Relaxed structures from a DFT study of the aqueous equilibrium [TaCl(OH)4(H2O)] ⇌ [TaOCl(OH)3(H2O)]⁻ + H⁺

They can include metastable forms and fragments. Learned potentials proposed many of the starting structures.

A dissolved species (1 Cl, 6 H, 5 O and 1 Ta atoms, singlet), relaxed in B3LYP-D4 in a continuum of water:
13
pbc="F F F"
Ta 0.231 0.453 0.119
Cl -1.505 0.951 -1.654
O -1.249 0.8 1.323
O 0.971 2.213 0.163
O 1.214 -0.254 -1.396
O 1.4 -0.301 1.453
O -0.681 -1.643 0.098
H 1.379 -1.219 1.767
H 0.901 -0.429 -2.295
H 1.701 2.512 -0.403
H -1.602 -1.757 0.387
H -2.195 0.866 1.132
H -0.567 -2.193 -0.695

A dissolved species (1 Cl, 4 H, 4 O and 1 Ta atoms, singlet), relaxed in B3LYP-D4 in a continuum of water:
10
pbc="F F F"
Ta 0.05 -0.593 0.001
Cl -0.832 -0.555 -2.267
O -1.169 -1.996 0.534
O 1.559 -1.472 -0.067
O 0.131 0.374 1.681
O 0.68 1.422 -0.721
H 1.237 1.963 -0.135
H -2.104 -1.817 0.724
H 0.953 1.599 -1.637
H -0.507 1.076 1.889

A dissolved species (1 Cl, 6 H, 5 O and 1 Ta atoms, singlet), relaxed in B3LYP-D4 in a continuum of water:
13
pbc="F F F"
Ta 0.064 -0.343 0.378
Cl -2.036 0.952 0.988
O -1.151 -1.617 -0.391
O 1.643 -1.122 -0.417
O -0.229 0.68 -1.658
O 0.185 -1.173 2.101
O 0.941 1.333 0.756
H -2.016 -1.582 -0.822
H 2.447 -0.625 -0.633
H -0.198 1.651 -1.692
H -0.99 0.41 -2.199
H 0.715 -0.81 2.828
H 0.626 2.247 0.76

A dissolved species (1 Cl, 6 H, 5 O and 1 Ta atoms, singlet), relaxed in B3LYP-D4 in a continuum of water:
13
pbc="F F F"
Ta -0.262 -0.39 0.212
Cl 0.179 -1.19 -2.145
O -2.056 -0.135 -0.424
O 1.659 -0.48 0.363
O 0.138 1.629 -0.855
O -0.471 0.77 1.74
O -0.629 -2.099 1.001
H 0.055 -2.623 1.448
H 0.592 1.592 -1.714
H 0.63 2.276 -0.321
H 2.392 -0.511 -0.266
H -2.502 0.012 -1.269
H 0.276 1.148 2.229

A dissolved species (1 Cl, 6 H, 5 O and 1 Ta atoms, singlet), relaxed in B3LYP-D4 in a continuum of water:
13
pbc="F F F"
Ta -0.936 0.211 -0.136
Cl -0.971 0.172 2.334
O -2.612 -0.236 -0.434
O -1.119 2.138 -0.244
O -0.188 -0.188 -1.892
O -0.212 -1.883 0.291
O 1.37 0.699 0.368
H -0.332 2.699 -0.16
H 0.76 -0.128 -2.086
H 0.412 -2.28 -0.341
H 0.078 -2.144 1.181
H 2.068 0.29 -0.17
H 1.682 0.65 1.287

A dissolved species with 12 outer waters (1 Cl, 30 H, 17 O and 1 Ta atoms, singlet), relaxed in B3LYP-D4 in a continuum of water:
49
pbc="F F F"
Ta 1.647 0.059 -0.507
Cl -0.346 1.056 -2.097
O 0.328 0.396 0.896
O 2.335 1.844 -0.473
O 2.392 -0.463 -2.17
O 2.935 -0.789 0.603
O 0.466 -1.771 -0.705
H 2.957 -0.836 1.6
H 2.252 -0.669 -3.132
H 1.963 2.61 0.049
H -0.239 -2.039 -0.059
H -0.661 0.385 0.932
H 0.359 -2.314 -1.541
O 0.217 -1.323 3.089
H -0.382 -0.759 3.622
H 0.375 -0.767 2.291
O -1.385 -2.47 1.145
H -0.877 -2.306 1.975
H -1.702 -3.385 1.192
O -3.404 1.103 -1.057
H -2.536 1.044 -1.506
H -3.971 0.472 -1.526
O 0.793 2.102 3.025
H -0.027 1.889 3.512
H 0.753 1.473 2.269
O 2.054 -1.029 -4.767
H 1.074 -1.008 -4.855
H 2.378 -0.311 -5.332
O -2.343 0.15 1.287
H -2.838 0.479 0.498
H -2.287 -0.823 1.186
O -0.678 -1.054 -4.451
H -1.429 -0.938 -5.053
H -0.747 -0.338 -3.783
O 2.947 -0.98 3.281
H 3.42 -1.776 3.569
H 1.991 -1.179 3.421
O 1.243 3.877 0.921
H 0.386 3.935 0.438
H 1.021 3.419 1.762
O -1.578 0.731 3.893
H -2.009 0.617 3.015
H -2.301 0.792 4.535
O 0.129 -3.181 -2.913
H -0.551 -3.859 -2.782
H -0.269 -2.526 -3.533
O -1.078 3.826 -0.602
H -0.903 2.99 -1.081
H -1.875 3.644 -0.081

A dissolved species with 12 outer waters (1 Cl, 30 H, 17 O and 1 Ta atoms, singlet), relaxed in B3LYP-D4 in a continuum of water:
49
pbc="F F F"
Ta -0.604 1.697 -0.025
Cl -2.3 2.915 -1.466
O -1.865 2.133 1.392
O 0.613 3.139 0.117
O 0.095 1.03 -1.714
O 0.493 0.561 1.143
O -1.852 -0.125 -0.253
H 0.104 -0.203 1.641
H -0.261 0.446 -2.42
H 1.599 3.084 -0.073
H -2.541 -0.377 0.419
H -2.846 2.2 1.292
H -1.4 -0.948 -0.58
O -0.346 -1.622 2.548
H 0.519 -2.107 2.53
H -0.954 -2.16 2.018
O 2.931 1.333 2.136
H 2.038 1.026 1.842
H 3.452 0.522 2.241
O 3.219 2.73 -0.238
H 3.196 2.021 -0.919
H 3.282 2.239 0.616
O -2.099 0.347 3.536
H -1.392 -0.316 3.4
H -1.9 1.046 2.872
O -0.37 -0.859 -3.652
H -1.01 -0.9 -4.378
H 0.532 -0.83 -4.067
O 2.752 0.601 -2.064
H 1.8 0.862 -1.981
H 2.787 -0.176 -1.467
O 2.028 -1.401 -0.173
H 1.263 -1.816 -0.629
H 1.608 -0.625 0.262
O 2.203 -0.616 -4.493
H 2.688 -1.453 -4.559
H 2.523 -0.198 -3.656
O -0.436 -2.182 -1.287
H -0.791 -3.083 -1.304
H -0.448 -1.862 -2.223
O 2.134 -2.712 2.246
H 2.2 -2.344 1.33
H 2.185 -3.674 2.141
O -3.751 -0.604 1.584
H -3.261 -0.384 2.418
H -4.161 -1.471 1.72
O -4.576 1.988 1.005
H -4.503 1.016 1.13
H -4.576 2.117 0.043

A dissolved species (1 Cl, 5 H, 5 O and 1 Ta atoms, charge -1, singlet), relaxed in B3LYP-D4 in a continuum of water:
12
pbc="F F F"
Ta 0.161 -0.13 -0.04
Cl -1.622 -2 0.177
O 1.328 -1.038 1.256
O -0.701 0.667 1.576
O 1.607 1.158 -0.367
O 0.677 -1.222 -1.599
O -1.104 0.957 -1.097
H 1.437 1.857 -1.017
H -1.588 1.049 1.525
H -1.683 1.648 -0.746
H 0.183 -2.003 -1.886
H 1.304 -0.942 2.218

A dissolved species (1 Cl, 3 H, 4 O and 1 Ta atoms, charge -1, singlet), relaxed in B3LYP-D4 in a continuum of water:
9
pbc="F F F"
Ta 0.027 -0.237 -0.287
Cl -0.213 2.142 -1.131
O -1.876 0.016 0.203
O 1.829 0.401 0.233
O 0.18 -1.768 0.921
O 0.124 -1.053 -1.856
H -2.358 0.826 -0.014
H 2.127 1.303 0.051
H 0.159 -1.628 1.881

A dissolved species (1 Cl, 5 H, 5 O and 1 Ta atoms, charge -1, singlet), relaxed in B3LYP-D4 in a continuum of water:
12
pbc="F F F"
Ta 0.324 -0.166 -0.848
Cl 0.739 -2.393 0.342
O -0.291 1.656 -1.306
O 2.003 0.401 0.046
O -1.542 -0.879 -0.939
O -0.546 0.526 1.353
O 0.97 -0.583 -2.449
H 0.071 0.54 2.102
H -0.726 2.158 -0.6
H -1.826 -1.604 -0.366
H 2.146 0.314 0.999
H -1.32 0.031 1.666

A dissolved species (1 Cl, 5 H, 5 O and 1 Ta atoms, charge -1, singlet), relaxed in B3LYP-D4 in a continuum of water:
12
pbc="F F F"
Ta 0.598 -0.395 -0.022
Cl -1.763 0.009 1.338
O -0.639 -1.378 -1.232
O 1.129 1.173 1.082
O -0.172 1.323 -1.322
O 2.096 -0.593 -0.949
O 0.916 -1.814 1.299
H -1.585 -1.335 -1.026
H 0.438 1.583 1.624
H -0.975 1.173 -1.848
H -0.266 2.196 -0.907
H 0.222 -1.942 1.965

A dissolved species (1 Cl, 5 H, 5 O and 1 Ta atoms, charge -1, singlet), relaxed in B3LYP-D4 in a continuum of water:
12
pbc="F F F"
Ta 0.055 -0.064 0.033
Cl -0.155 2.439 0.719
O 0.222 -1.951 -0.476
O -1.225 -0.275 1.498
O 1.297 0.698 -1.275
O 1.531 -0.368 1.341
O -1.413 0.155 -1.305
H -2.315 -0.108 -1.071
H 2.451 -0.319 1.045
H -1.615 0.435 2.025
H -0.369 -2.272 -1.174
H 1.536 1.631 -1.361

A dissolved species (1 Cl, 5 H, 5 O and 1 Ta atoms, charge -1, singlet), relaxed in B3LYP-D4 in a continuum of water:
12
pbc="F F F"
Ta 0.032 0.087 0.189
Cl 2.085 -0.478 -1.299
O 1.347 0.296 1.638
O -1.109 0.061 -1.451
O 0.291 1.978 -0.334
O -1.393 0.32 1.494
O -0.142 -1.885 0.262
H 2.3 0.449 1.597
H -1.427 -0.805 -1.746
H 0.066 2.297 -1.219
H -2.318 0.157 1.252
H 0.268 -2.477 -0.383

A dissolved species (1 Cl, 5 H, 5 O and 1 Ta atoms, charge -1, singlet), relaxed in B3LYP-D4 in a continuum of water:
12
pbc="F F F"
Ta 0.009 -0.137 0.1
Cl -1.514 0.515 -1.879
O 1.379 -0.219 -1.333
O -0.394 -2.064 -0.149
O 1.333 -0.419 1.494
O -1.651 -0.198 1.193
O 0.16 1.821 0.382
H 1.165 -0.16 -2.274
H 0.133 -2.582 -0.775
H 1.818 0.317 1.897
H -2.095 0.627 1.434
H -0.342 2.499 -0.09

A dissolved species with 12 outer waters (1 Cl, 29 H, 17 O and 1 Ta atoms, charge -1, singlet), relaxed in B3LYP-D4 in a continuum of water:
48
pbc="F F F"
Ta 1.197 0.194 0.578
Cl -0.758 -1.374 1.626
O 2.416 -1.11 1.435
O 1.187 1.074 2.36
O 2.454 1.336 -0.278
O 1.063 -0.99 -0.989
O -0.393 1.301 0.087
H 2.295 1.732 -1.188
H 0.488 1.713 2.635
H -1.151 1.41 0.697
H 0.787 -1.933 -1.115
H 2.57 -1.066 2.402
O -2.145 -2.335 -1.023
H -3.021 -2.723 -0.876
H -1.833 -2.058 -0.131
O -4.178 1.337 -0.45
H -4.923 0.719 -0.502
H -3.494 0.971 -1.065
O 0.395 -3.587 -1.311
H -0.563 -3.436 -1.187
H 0.766 -3.79 -0.42
O 2.483 -0.393 4.189
H 1.845 -0.913 4.7
H 1.932 0.241 3.657
O -0.157 3.692 -1.21
H -0.281 2.845 -0.712
H -0.995 3.833 -1.675
O -2.066 0.355 -1.925
H -2.142 -0.604 -1.724
H -1.417 0.681 -1.257
O -2.666 1.199 1.826
H -3.287 1.233 1.056
H -2.346 0.276 1.874
O 1.832 2.396 -2.642
H 1.329 1.637 -3.025
H 1.13 2.975 -2.263
O -0.83 2.818 3.094
H -0.994 2.809 4.049
H -1.583 2.324 2.697
O 0.403 0.143 -3.413
H 0.712 -0.313 -2.594
H -0.535 0.317 -3.199
O 1.733 -3.79 1.119
H 1.986 -2.839 1.212
H 1.062 -3.922 1.806
O 3.586 -1.305 -2.214
H 3.386 -1.916 -2.939
H 2.721 -1.165 -1.769

A dissolved species with 12 outer waters (1 Cl, 29 H, 17 O and 1 Ta atoms, charge -1, singlet), relaxed in B3LYP-D4 in a continuum of water:
48
pbc="F F F"
Ta 0.676 0.541 0.345
Cl -0.95 -1.465 1.274
O 2.138 -0.5 1.075
O 0.401 1.245 2.208
O 1.828 1.873 -0.433
O 0.438 -0.452 -1.327
O -1.012 1.521 -0.033
H 1.518 2.302 -1.28
H -0.445 1.689 2.399
H -1.548 1.921 0.682
H -0.349 -0.988 -1.593
H 2.323 -0.96 1.935
O 1.911 0.188 -3.505
H 1.697 -0.375 -4.264
H 1.351 -0.14 -2.753
O -3.669 0.101 -1.862
H -3.107 0.857 -2.139
H -3.751 0.189 -0.888
O 2.79 -2.787 -0.36
H 2.593 -1.902 0.027
H 2.32 -2.792 -1.207
O -1.805 -1.935 -1.819
H -1.785 -2.14 -0.866
H -2.506 -1.239 -1.894
O 0.59 -0.286 4.446
H 0.511 0.263 3.62
H -0.262 -0.742 4.519
O -2.41 2.202 2.28
H -2.897 3.038 2.329
H -3.058 1.529 1.971
O 1.213 -3.852 1.714
H 0.446 -3.255 1.606
H 1.782 -3.621 0.944
O 2.506 -1.926 3.342
H 2.059 -2.699 2.93
H 1.8 -1.446 3.84
O 4.09 0.722 -1.77
H 3.442 1.127 -1.158
H 3.517 0.439 -2.511
O -3.72 0.108 1.007
H -4.458 -0.392 1.389
H -2.933 -0.468 1.125
O 0.979 2.743 -2.866
H 1.309 1.917 -3.286
H 0.006 2.613 -2.818
O -1.795 2.194 -2.454
H -1.515 1.995 -1.513
H -2.259 3.044 -2.41

A dissolved species with 12 outer waters (1 Cl, 29 H, 17 O and 1 Ta atoms, charge -1, singlet), relaxed in B3LYP-D4 in a continuum of water:
48
pbc="F F F"
Ta 0.372 -0.83 0.528
Cl -1.683 -0.696 2.503
O -1.045 -1.903 -0.396
O 1.095 0.647 1.643
O -0.859 0.789 -0.369
O 1.632 -0.805 -0.742
O 1.037 -2.313 1.58
H -1.998 -1.675 -0.307
H 0.749 0.928 2.524
H -0.99 0.726 -1.357
H -0.547 1.71 -0.171
H 0.463 -2.87 2.155
O -1.01 0.586 -3.028
H -1.776 0.92 -3.519
H -0.974 -0.398 -3.187
O -0.77 -2.094 -3.116
H -0.895 -2.111 -2.134
H 0.197 -2.244 -3.218
O -3.696 -1.243 0.131
H -3.962 -0.433 -0.331
H -3.335 -0.933 0.988
O 2.373 3.325 -1.244
H 2.142 2.586 -1.871
H 2.725 4.047 -1.786
O -0.026 1.592 3.989
H -0.298 2.485 3.667
H -0.787 1.011 3.799
O -0.602 4.091 2.906
H -0.315 3.863 1.99
H -1.549 4.288 2.832
O 0.308 3.051 0.527
H 0.748 2.307 1
H 0.99 3.349 -0.12
O 3.559 1.786 0.867
H 3.251 2.364 0.139
H 2.74 1.341 1.177
O 1.734 1.151 -2.701
H 1.779 0.464 -1.994
H 0.792 1.122 -2.968
O -1.282 -4.546 0.296
H -1.175 -3.61 -0.01
H -2.169 -4.804 0.003
O 2.008 -2.387 -2.94
H 1.949 -1.822 -2.13
H 2.514 -1.858 -3.575
O -0.889 -3.809 2.932
H -1.39 -2.972 2.99
H -1.136 -4.177 2.05

A dissolved species with 12 outer waters (1 Cl, 29 H, 17 O and 1 Ta atoms, charge -1, singlet), relaxed in B3LYP-D4 in a continuum of water:
48
pbc="F F F"
Ta 0.198 -0.935 0.767
Cl -1.912 -0.722 2.721
O -1.25 -1.813 -0.251
O 0.993 0.369 1.99
O -0.831 0.838 -0.006
O 1.51 -0.929 -0.483
O 0.686 -2.555 1.714
H -2.068 -1.403 -0.616
H 0.531 0.991 2.587
H -1.054 0.883 -0.975
H -0.674 1.763 0.332
H 0.055 -3.093 2.245
O -1.395 -3.912 2.992
H -1.717 -4.167 2.093
H -1.786 -3.029 3.135
O -1.361 0.746 -2.628
H -0.616 0.149 -2.908
H -1.282 1.552 -3.159
O 0.658 -1 -3.076
H 1.396 -0.676 -3.614
H 1.011 -1.03 -2.149
O -4.068 0.776 0.926
H -3.768 1.696 0.861
H -3.403 0.343 1.508
O 4.078 -1.936 -0.682
H 3.148 -1.628 -0.579
H 4.538 -1.151 -1.045
O -3.482 -0.637 -1.4
H -2.895 -0.076 -1.947
H -3.739 -0.071 -0.635
O -2.008 -4.347 0.343
H -2.946 -4.407 0.107
H -1.735 -3.426 0.084
O 2.557 1.421 -1.323
H 2.143 0.578 -0.993
H 2.078 1.631 -2.139
O -0.423 3.284 0.952
H -0.907 4.007 0.527
H 0.545 3.45 0.781
O 5.14 0.508 -1.703
H 4.238 0.906 -1.647
H 5.329 0.449 -2.651
O -0.67 2.151 3.478
H -0.715 2.657 2.636
H -1.29 1.406 3.356
O 2.219 3.429 0.515
H 2.366 2.723 -0.164
H 2.576 4.239 0.123
